Relaxed surfaces of Ra2PN2O2H (Pnma)

Miller indices refer to the conventional cell with roughly a = 7.9 Å, b = 5.9 Å, c = 10.5 Å. A slab's termination, or an adsorbate's site, needn't be the most stable one. Unless it was free, the lattice is the bulk crystal's, which may come from another functional.

A (001) slab (4 H, 8 N, 8 O, 4 P and 8 Ra atoms), relaxed in r2SCAN+rVV10:
32
Lattice="5.9437 0 0 0 7.8997 0 0 0 25.1521" pbc="T T F"
H 1.486 7.884 7.935
Ra 4.458 0.182 8.123
O 0.209 2.345 8.388
O 2.763 2.345 8.388
N 1.486 0.122 8.955
P 1.486 1.808 9.139
Ra 1.486 4.992 9.167
N 4.458 5.622 9.247
N 1.486 2.325 10.647
Ra 4.458 2.81 10.674
P 4.458 6.062 10.761
N 4.458 7.724 10.917
O 3.204 5.477 11.56
O 5.711 5.477 11.56
H 4.458 0.173 11.878
Ra 1.486 7.793 11.967
Ra 1.486 3.843 13.186
H 4.458 4.123 13.274
O 3.204 1.528 13.593
O 5.711 1.528 13.593
N 4.458 3.775 14.235
P 4.458 2.112 14.391
N 1.486 6.275 14.505
Ra 4.458 6.759 14.478
N 4.458 1.672 15.905
Ra 1.486 1.043 15.985
P 1.486 5.758 16.013
N 1.486 4.071 16.197
O 0.209 6.295 16.764
O 2.763 6.295 16.764
Ra 4.458 4.132 17.029
H 1.486 3.934 17.217

A (011) slab (12 H, 24 N, 24 O, 12 P and 24 Ra atoms), relaxed in r2SCAN+rVV10 with the first 36 atoms held:
96
Lattice="7.8997 0 0 0 12.0669 0 0 0 30.8128" pbc="T T F"
Ra 3.976 2.464 12.507
Ra 7.874 8.498 12.507
Ra 0.026 3.569 13.133
Ra 3.924 9.602 13.133
N 5.448 4.782 13.819
N 6.401 10.816 13.819
O 6.351 1.378 13.866
O 5.498 7.412 13.866
P 5.834 0.032 14.546
Ra 2.717 5.967 14.49
P 6.016 6.066 14.546
Ra 1.232 12.001 14.49
N 4.171 0.095 14.581
N 7.678 6.129 14.581
O 2.401 2.963 14.763
O 1.548 8.996 14.763
H 3.839 0.936 15.057
H 0.11 6.97 15.057
H 7.789 2.169 15.755
H 4.06 8.203 15.755
O 6.351 0.143 16.049
O 5.498 6.176 16.049
N 0.222 3.01 16.231
N 3.728 9.044 16.231
P 1.884 3.073 16.267
Ra 5.182 3.172 16.323
P 2.066 9.107 16.267
Ra 6.667 9.205 16.323
O 2.401 1.728 16.946
O 1.548 7.761 16.946
N 2.451 4.357 16.993
N 1.499 10.39 16.993
Ra 7.874 5.57 17.68
Ra 3.976 11.604 17.68
Ra 0.026 0.641 18.305
Ra 3.924 6.675 18.305
Ra 4.332 0.465 8.088
Ra 7.518 6.498 8.088
O 6.589 4.24 8.85
O 5.261 10.273 8.85
N 6.522 1.584 8.863
H 4.041 3.967 8.897
N 5.328 7.618 8.863
H 7.808 10 8.897
N 4.266 3.064 9.318
N 7.583 9.097 9.318
P 5.936 2.93 9.445
P 5.913 8.964 9.445
Ra 1.298 2.788 9.464
O 2.051 5.888 9.45
Ra 2.652 8.822 9.464
O 1.899 11.922 9.45
H 7.609 5.121 10.624
H 4.24 11.154 10.624
O 6.293 3.034 10.999
P 1.707 5.984 10.995
O 5.556 9.067 10.999
P 2.243 12.018 10.995
Ra 5.005 5.928 11.091
N 0.042 5.975 11.084
N 3.908 12.008 11.084
Ra 6.844 11.961 11.091
O 2.231 4.625 11.646
O 1.719 10.658 11.646
N 1.573 1.211 11.699
N 2.377 7.244 11.699
N 5.523 1.895 19.114
N 6.327 7.928 19.114
O 5.669 4.515 19.167
O 6.181 10.548 19.167
Ra 2.894 3.211 19.722
N 7.857 3.165 19.729
Ra 1.055 9.245 19.722
N 3.992 9.198 19.729
O 2.343 0.072 19.814
P 6.193 3.155 19.818
O 1.607 6.105 19.814
P 5.657 9.188 19.818
H 0.29 4.018 20.189
H 3.66 10.052 20.189
Ra 5.247 0.317 21.348
Ra 6.602 6.351 21.348
P 1.986 0.175 21.367
O 5.848 3.251 21.363
P 1.963 6.209 21.367
O 6.001 9.284 21.363
N 0.317 0.042 21.495
N 3.633 6.075 21.495
N 2.572 1.522 21.949
H 3.859 5.172 21.916
N 1.378 7.555 21.949
H 0.091 11.206 21.916
O 1.311 4.9 21.963
O 2.639 10.933 21.963
Ra 0.382 2.641 22.725
Ra 3.568 8.675 22.725

A (010) slab (8 H, 16 N, 16 O, 8 P and 16 Ra atoms), relaxed in r2SCAN+rVV10 with the first 28 atoms held:
64
Lattice="7.8997 0 0 0 10.5015 0 0 0 27.344" pbc="T T F"
N 1.499 0.597 12.186
Ra 3.976 1.991 12.186
Ra 0.026 3.26 12.186
N 5.448 4.654 12.186
Ra 2.717 6.016 12.186
P 6.016 6.129 12.186
N 7.678 6.201 12.186
H 0.11 7.168 12.186
H 4.06 8.584 12.186
P 2.066 9.623 12.186
N 3.728 9.551 12.186
Ra 6.667 9.737 12.186
O 5.498 6.966 13.44
O 1.548 8.787 13.44
O 6.351 1.715 13.904
O 2.401 3.536 13.904
Ra 1.232 0.765 15.158
P 5.834 0.878 15.158
N 4.171 0.951 15.158
H 3.839 1.917 15.158
H 7.789 3.334 15.158
N 0.222 4.3 15.158
P 1.884 4.373 15.158
Ra 5.182 4.486 15.158
N 2.451 5.847 15.158
Ra 7.874 7.241 15.158
Ra 3.924 8.511 15.158
N 6.401 9.905 15.158
H 4.046 1.284 8.211
O 6.542 1.672 8.179
O 2.592 3.579 8.179
H 0.096 3.966 8.211
P 5.906 0.734 9.242
N 4.224 0.927 9.152
N 0.275 4.324 9.152
P 1.956 4.516 9.242
Ra 1.226 1.313 9.253
Ra 5.175 3.938 9.253
N 2.491 6.01 9.317
N 6.44 9.743 9.317
Ra 7.897 7.266 9.351
Ra 3.947 8.486 9.351
O 6.264 1.501 10.637
O 2.315 3.75 10.637
O 5.53 6.99 10.928
O 1.58 8.762 10.928
O 6.319 1.739 16.416
O 2.369 3.512 16.416
O 5.585 6.752 16.707
O 1.635 9.001 16.707
N 1.459 0.759 18.027
Ra 3.953 2.015 17.993
Ra 0.003 3.235 17.993
N 5.409 4.492 18.027
P 5.944 5.985 18.102
Ra 2.724 6.564 18.091
Ra 6.674 9.188 18.091
P 1.994 9.767 18.102
N 7.625 6.177 18.192
N 3.675 9.575 18.192
H 7.803 6.535 19.133
H 3.853 9.217 19.133
O 5.308 6.923 19.165
O 1.358 8.83 19.165

A (111) slab (12 H, 24 N, 24 O, 12 P and 24 Ra atoms), relaxed in r2SCAN+rVV10 with the first 34 atoms held:
96
Lattice="9.886 0 0 3.5735 11.5256 0 0 0 28.7194" pbc="T T F"
Ra 3.665 11.428 12.104
Ra 9.795 9.666 12.287
H 8.904 2.576 12.427
Ra 5.815 8.25 12.443
O 2.885 8.525 12.506
Ra 3.065 5.297 12.918
O 1.78 2.55 12.974
N 9.17 3.374 13.007
N 6.013 10.869 13.791
P 10.498 3.028 13.948
N 5.247 3.38 13.853
O 6.041 5.887 13.92
H 2.175 0.306 14.007
P 12.43 8.746 14.048
Ra 8.972 6.115 14.084
O 11.263 7.699 14.333
N 11.977 10.23 14.345
N 7.795 8.907 14.375
O 8.509 11.438 14.387
Ra 7.227 1.496 14.636
H 4.138 7.305 14.712
P 7.342 10.391 14.672
O 10.157 1.724 14.8
P 5.7 4.583 14.771
N 10.951 4.231 14.867
N 3.873 8.268 14.928
N 7.029 4.237 15.712
O 4.533 5.061 15.746
Ra 3.248 2.314 15.802
O 7.001 10.612 16.213
H 7.294 5.036 16.292
Ra 4.071 10.886 16.276
Ra 9.977 9.471 16.432
Ra 6.221 7.709 16.615
H 2.981 4.832 7.84
Ra 9.917 0.212 8.204
O 6.307 10.233 8.151
Ra 9.083 10.42 8.328
N 2.955 5.406 8.681
Ra 6.556 6.89 8.694
O 5.431 4.452 8.87
H 5.974 2.245 9.117
N 6.069 1.283 9.443
O 9.549 8.04 9.633
P 4.203 4.989 9.68
N 8.689 5.505 9.677
P 6.026 10.577 9.669
Ra 2.577 7.968 9.796
N 11.448 10.858 9.812
N 1.94 0.537 9.93
O 8.632 1.841 9.967
O 4.885 9.542 10.066
P 7.432 0.826 10.221
Ra 10.763 3.704 10.225
P 9.243 6.726 10.493
H 7.639 9.23 10.461
N 7.411 10.227 10.534
O 3.717 3.819 10.646
N 4.668 6.244 10.578
Ra 6.816 4.113 11.393
N 10.633 6.337 11.35
O 8.185 7.259 11.553
O 7.154 0.923 11.788
Ra 4.023 1.366 11.797
H 10.874 7.035 12.059
H 5.325 0.577 16.66
Ra 2.289 6.245 16.923
O 9.044 6.688 16.931
O 8.013 0.352 17.166
Ra 9.383 3.499 17.326
N 5.566 1.274 17.369
N 1.644 1.367 18.141
O 2.595 3.792 18.074
P 6.956 0.886 18.227
N 12.361 8.91 18.185
H 12.133 9.907 18.259
Ra 5.436 3.908 18.494
P 8.766 6.785 18.498
O 5.001 9.594 18.653
O 7.566 5.771 18.753
N 4.372 7.074 18.789
N 8.324 8.279 18.907
Ra 7.309 11.169 18.923
N 7.509 2.107 19.042
P 2.109 2.622 19.039
P 3.86 8.56 19.05
O 10.223 11.096 19.087
N 10.129 6.328 19.276
H 10.224 5.366 19.602
O 10.767 3.159 19.85
Ra 9.642 0.721 20.026
N 3.357 2.205 20.039
Ra 10.689 8.717 20.392
Ra 6.282 7.399 20.515
O 3.579 8.904 20.569
H 3.332 2.779 20.879

A (111) slab (12 H, 24 N, 24 O, 12 P and 24 Ra atoms), relaxed in r2SCAN+rVV10 with the first 34 atoms held:
96
Lattice="9.886 0 0 3.5735 11.5256 0 0 0 29.0856" pbc="T T F"
Ra 7.239 3.817 12.287
Ra 3.482 2.055 12.471
Ra 9.389 0.639 12.626
H 6.165 6.49 12.61
O 6.458 0.913 12.689
Ra 10.212 9.212 13.101
O 8.927 6.465 13.157
N 6.431 7.288 13.191
N 9.587 3.258 13.974
N 2.508 7.294 14.036
P 7.759 6.942 14.131
O 3.302 9.801 14.103
P 6.118 1.135 14.231
H 9.322 4.221 14.19
Ra 6.233 10.03 14.267
O 4.95 0.087 14.516
N 5.664 2.619 14.528
N 1.483 1.295 14.558
O 2.197 3.827 14.57
Ra 4.488 5.41 14.819
P 1.03 2.78 14.855
H 11.285 11.219 14.895
O 7.419 5.639 14.983
N 8.212 8.146 15.05
P 2.961 8.498 14.954
N 7.446 0.657 15.112
N 4.29 8.152 15.895
O 11.68 8.975 15.929
Ra 10.395 6.228 15.985
O 10.575 3.001 16.396
Ra 7.644 3.275 16.459
H 4.555 8.95 16.475
Ra 3.665 1.859 16.615
Ra 9.795 0.098 16.798
H 10.089 9.399 7.958
O 10.323 3.031 8.314
Ra 10.827 5.971 8.445
Ra 3.086 2.599 8.542
O 12.477 8.405 8.87
N 9.907 8.959 8.859
Ra 3.903 10.851 8.927
H 3.786 6.049 9.06
N 3.384 5.272 9.589
O 3.318 0.283 9.75
P 9.802 3.124 9.814
P 11.284 8.897 9.782
N 5.908 9.34 9.931
Ra 6.207 0.508 10.012
O 8.742 1.972 10.06
N 9.358 4.601 10.205
N 5 3.165 10.309
O 5.79 5.722 10.524
Ra 7.881 7.468 10.452
P 4.622 4.683 10.577
N 11.75 10.172 10.626
H 1.382 1.655 10.702
N 1.272 2.673 10.734
O 10.924 7.676 10.75
P 6.528 10.566 10.695
Ra 4.021 7.919 11.547
N 7.9 10.194 11.569
O 5.461 11.2 11.694
O 4.084 4.841 12.077
Ra 11.189 5.225 12.218
H 8.14 10.935 12.232
H 2.58 4.505 16.854
Ra 9.418 10.215 16.867
O 6.637 10.598 17.009
O 5.26 4.24 17.392
N 2.82 5.246 17.517
Ra 6.699 7.521 17.538
O 9.683 7.764 18.336
N 5.875 1.241 18.352
H 5.765 2.259 18.384
P 4.192 4.874 18.391
N 8.857 5.268 18.46
P 6.099 10.757 18.508
Ra 2.84 7.972 18.633
O 4.93 9.718 18.562
N 2.147 0.75 18.777
N 11.249 10.839 18.881
O 8.291 1.942 19.025
Ra 10.826 3.406 19.074
N 4.812 6.1 19.154
P 7.231 0.791 19.272
O 3.829 3.631 19.335
P 9.323 6.543 19.304
N 7.337 10.168 19.496
H 6.935 9.391 20.025
Ra 6.818 4.589 20.159
N 10.699 6.481 20.227
O 8.13 7.035 20.215
Ra 4.061 1.316 20.544
Ra 9.779 9.469 20.64
O 6.71 0.883 20.771
H 10.517 6.041 21.128

A (001) slab (8 H, 16 N, 16 O, 8 P and 16 Ra atoms), relaxed in r2SCAN+rVV10 with the first 40 atoms held:
64
Lattice="5.9437 0 0 0 7.8997 0 0 0 35.6536" pbc="T T F"
O 3.204 5.498 11.666
O 5.712 5.498 11.666
H 4.458 0.11 11.868
Ra 1.486 7.874 11.941
Ra 1.486 3.924 13.211
H 4.458 4.06 13.284
O 3.204 1.548 13.487
O 5.712 1.548 13.487
P 4.458 2.066 14.323
N 4.458 3.728 14.251
Ra 4.458 6.667 14.437
N 1.486 6.401 14.605
N 4.458 1.499 15.798
Ra 1.486 1.232 15.966
P 1.486 5.834 16.08
N 1.486 4.171 16.152
O 0.232 6.351 16.916
O 2.74 6.351 16.916
H 1.486 3.839 17.118
Ra 4.458 3.976 17.192
Ra 4.458 0.026 18.461
H 1.486 7.789 18.535
O 0.232 2.401 18.737
O 2.74 2.401 18.737
N 1.486 0.222 19.502
P 1.486 1.884 19.574
Ra 1.486 5.182 19.687
N 4.458 5.448 19.855
N 1.486 2.451 21.049
Ra 4.458 2.717 21.217
P 4.458 6.016 21.33
N 4.458 7.678 21.403
O 3.204 5.498 22.167
O 5.712 5.498 22.167
H 4.458 0.11 22.369
Ra 1.486 7.874 22.443
Ra 1.486 3.924 23.712
H 4.458 4.06 23.786
O 3.204 1.548 23.988
O 5.712 1.548 23.988
H 1.486 7.852 7.937
Ra 4.458 0.129 8.146
O 0.204 2.306 8.345
O 2.768 2.306 8.345
N 1.486 0.1 8.956
P 1.486 1.797 9.101
Ra 1.486 4.97 9.204
N 4.458 5.528 9.329
N 1.486 2.352 10.598
Ra 4.458 2.775 10.686
P 4.458 6.03 10.822
N 4.458 7.693 10.902
P 4.458 2.081 24.831
N 4.458 3.743 24.752
Ra 4.458 6.725 24.968
N 1.486 6.302 25.056
N 4.458 1.578 26.325
Ra 1.486 1.02 26.449
P 1.486 5.747 26.553
N 1.486 4.05 26.698
O 0.204 6.256 27.308
O 2.768 6.256 27.308
Ra 4.458 4.078 27.508
H 1.486 3.902 27.717
